Relaxed point defects in Fe3Al2Si3 (P-1)

Each is one defect in a periodic cell, named by the atoms that it adds and removes. Nearby atoms may have rearranged, and its site needn't be the most stable one. Unless it was free, the lattice is the bulk crystal's, which may come from another functional.

One interstitial Zn atom (Al16Fe24Si24Zn), relaxed in r2SCAN with the lattice free:
65
Lattice="5.8815 4.2747 6.8039 -2.5596 -8.556 -13.6932 -6.2883 -0.4605 -20.5112" pbc="T T T"
Al -5.376 -6.836 -27.103
Si -4.038 -4.819 -26.623
Fe -6.427 -5.028 -25.781
Fe -4.058 -3.745 -24.531
Si -5.195 -5.889 -24.153
Si -2.918 -2.145 -23.095
Al -5.496 -3.888 -22.499
Zn -3.118 -4.242 -22.194
Si -3.982 -6.559 -21.34
Fe -1.804 -2.37 -20.973
Al -4.09 -2.588 -20.341
Fe -4.961 -4.78 -20.199
Al -2.604 -4.826 -20.057
Si -2.772 -0.582 -19.792
Fe -3.841 -6.922 -18.99
Fe -5.078 -0.794 -18.993
Al -1.467 -3.077 -18.624
Si -3.936 -4.786 -18.032
Fe -1.515 -5.618 -17.76
Fe -2.734 0.549 -17.723
Si -3.876 -1.612 -17.329
Si -1.613 -1.21 -16.894
Fe -2.75 -3.386 -16.519
Si -0.451 -4.262 -16.105
Si -1.712 1.97 -16.114
Al -2.655 -5.842 -15.57
Al -3.872 0.318 -15.523
Fe -0.364 -2.099 -15.309
Si -2.719 -2.298 -14.482
Fe 0.703 -4.232 -14.131
Fe -0.552 1.96 -14.137
Al -1.394 -0.31 -13.951
Al -1.581 -4.477 -13.381
Fe -2.457 -6.695 -13.335
Fe -3.632 -0.529 -13.266
Si -0.228 -2.466 -12.938
Fe -2.583 -2.644 -12.103
Al 0.927 -5.081 -11.882
Al -0.284 1.032 -11.93
Si -1.279 -6.71 -11.38
Si -2.517 -0.479 -11.298
Fe -0.261 -1.341 -10.867
Si -1.367 -3.484 -10.478
Si -0.3 2.863 -10.287
Si 0.925 -3.125 -10.124
Fe -0.235 -5.282 -9.726
Fe -1.476 0.89 -9.697
Si 0.78 0.039 -9.197
Al -1.412 -1.566 -8.714
Fe 2.141 -3.994 -8.485
Fe 0.91 2.21 -8.45
Si -0.214 -4.213 -7.639
Fe 1.998 0.026 -7.282
Al 1.12 -2.192 -7.229
Al -0.321 -0.218 -6.561
Fe -1.175 -2.434 -6.466
Si 1.132 1.68 -6.059
Al 2.205 -0.847 -5.042
Si -0.035 -2.375 -4.496
Si -0.113 0.771 -3.646
Si 2.195 1.142 -3.272
Fe 1.036 -0.969 -2.885
Fe 3.444 0.31 -1.634
Si 1.061 0.089 -0.807
Al 2.401 2.095 -0.348
